Relaxed structures: Fd-3m C(100) on C2/m As2Te3(001)

9 cells of C(100) on 2 of As2Te3(001), with [011] along [1-10]; the film is strained by +4.6% and −1.1% in the plane and −0.2% along its normal. The learned potential PET-MAD placed the film on the substrate, for up to three pairs of terminations. DFT then relaxed up to 6 Å on each side of the interface, with the rest of the substrate held and the rest of the film rigid, and the same atoms of each slab alone.

The strained slab of Fd-3m C(100) alone (C144H18), relaxed in r2SCAN+rVV10:
162
Lattice="2.0108 7.3267 0 -8.0433 0 0 0 0 28" pbc="T T F"
C -7.427 0.821 6.885
C -0.548 6.415 6.864
C -2.974 7.311 6.87
C -6.358 4.896 7.043
C -1.776 1.973 7.065
C -4.265 2.784 7.079
C -1.391 3.298 7.068
C -6.738 3.571 7.08
C -3.867 4.102 7.062
C -6.3 0.132 7.634
C -1.848 6.64 7.634
C -0.647 1.03 7.663
C -3.155 1.92 7.733
C -5.624 2.734 7.748
C -2.509 4.144 7.746
C -4.986 4.957 7.731
C 0.535 5.782 7.664
C -0.043 3.431 7.756
C 0.938 7.107 8.541
C -3.51 0.635 8.556
C -5.955 1.448 8.579
C -2.187 5.437 8.576
C -4.64 6.247 8.555
C -0.287 2.206 8.676
C 0.188 4.662 8.68
C -2.83 3.03 8.771
C -5.31 3.853 8.772
C -2.289 0.18 9.465
C -4.736 1 9.47
C -7.163 1.792 9.526
C -0.989 5.061 9.529
C -3.416 5.854 9.472
C -5.869 6.671 9.458
C -1.584 2.612 9.568
C -4.072 3.437 9.606
C -6.564 4.254 9.572
C -7.529 0.568 10.389
C -1.941 1.391 10.408
C -4.411 2.207 10.426
C -6.867 3.022 10.431
C -1.281 3.84 10.434
C -3.739 4.662 10.43
C -6.214 5.476 10.409
C -0.629 6.285 10.392
C -3.073 7.089 10.371
C -6.311 0.174 11.297
C -0.725 0.988 11.297
C -3.183 1.802 11.297
C -5.64 2.617 11.297
C -0.055 3.431 11.297
C -2.512 4.245 11.297
C -4.97 5.059 11.297
C 0.616 5.873 11.297
C -1.842 6.687 11.297
C -3.518 0.581 12.185
C -5.975 1.395 12.185
C -0.39 2.21 12.185
C -2.847 3.024 12.185
C -5.305 3.838 12.185
C 0.281 4.652 12.185
C -2.177 5.466 12.185
C -4.635 6.28 12.185
C 0.951 7.094 12.185
C -2.289 0.174 13.073
C -4.747 0.988 13.073
C -7.204 1.802 13.073
C -1.619 2.617 13.073
C -4.076 3.431 13.073
C -6.534 4.245 13.073
C -0.948 5.059 13.073
C -3.406 5.873 13.073
C -5.864 6.687 13.073
C -7.539 0.581 13.961
C -1.954 1.395 13.961
C -4.411 2.21 13.961
C -6.869 3.024 13.961
C -1.283 3.838 13.961
C -3.741 4.652 13.961
C -6.199 5.466 13.961
C -0.613 6.28 13.961
C -3.071 7.094 13.961
C -6.311 0.174 14.85
C -0.725 0.988 14.85
C -3.183 1.802 14.85
C -5.64 2.617 14.85
C -0.055 3.431 14.85
C -2.512 4.245 14.85
C -4.97 5.059 14.85
C 0.616 5.873 14.85
C -1.842 6.687 14.85
C -3.518 0.581 15.738
C -5.975 1.395 15.738
C -0.39 2.21 15.738
C -2.847 3.024 15.738
C -5.305 3.838 15.738
C 0.281 4.652 15.738
C -2.177 5.466 15.738
C -4.635 6.28 15.738
C 0.951 7.094 15.738
C -2.289 0.174 16.622
C -4.746 0.988 16.622
C -7.204 1.802 16.622
C -1.618 2.616 16.622
C -4.076 3.43 16.622
C -6.534 4.244 16.622
C -0.948 5.058 16.622
C -3.406 5.872 16.622
C -5.864 6.686 16.622
C -7.539 0.582 17.508
C -1.953 1.396 17.508
C -4.411 2.21 17.508
C -6.869 3.024 17.508
C -1.283 3.838 17.508
C -3.741 4.652 17.508
C -6.198 5.466 17.508
C -0.613 6.28 17.508
C -3.071 7.094 17.508
C -6.311 0.172 18.389
C -0.725 0.987 18.389
C -3.183 1.801 18.389
C -5.641 2.615 18.389
C -0.055 3.429 18.389
C -2.513 4.243 18.389
C -4.97 5.057 18.389
C 0.615 5.871 18.389
C -1.842 6.685 18.389
C -3.515 0.576 19.286
C -5.973 1.39 19.286
C -0.387 2.204 19.286
C -2.845 3.018 19.286
C -5.302 3.832 19.286
C 0.283 4.646 19.286
C -2.175 5.46 19.286
C -4.632 6.274 19.286
C 0.954 7.088 19.286
C -2.247 0.31 20.118
C -4.705 1.124 20.118
C -7.162 1.938 20.118
C -1.577 2.752 20.118
C -4.034 3.566 20.118
C -6.492 4.38 20.118
C -0.907 5.194 20.118
C -3.364 6.008 20.118
C -5.822 6.823 20.118
H -7.452 0.427 20.378
H -1.867 1.241 20.378
H -4.324 2.055 20.378
H -6.782 2.869 20.378
H -1.197 3.683 20.378
H -3.654 4.498 20.378
H -6.112 5.312 20.378
H -0.526 6.126 20.378
H -2.984 6.94 20.378
H -4.886 0.752 21.127
H -7.344 1.566 21.127
H -1.758 2.381 21.127
H -4.216 3.195 21.127
H -6.673 4.009 21.127
H -1.088 4.823 21.127
H -3.545 5.637 21.127
H -6.003 6.451 21.127
H -0.417 7.265 21.127
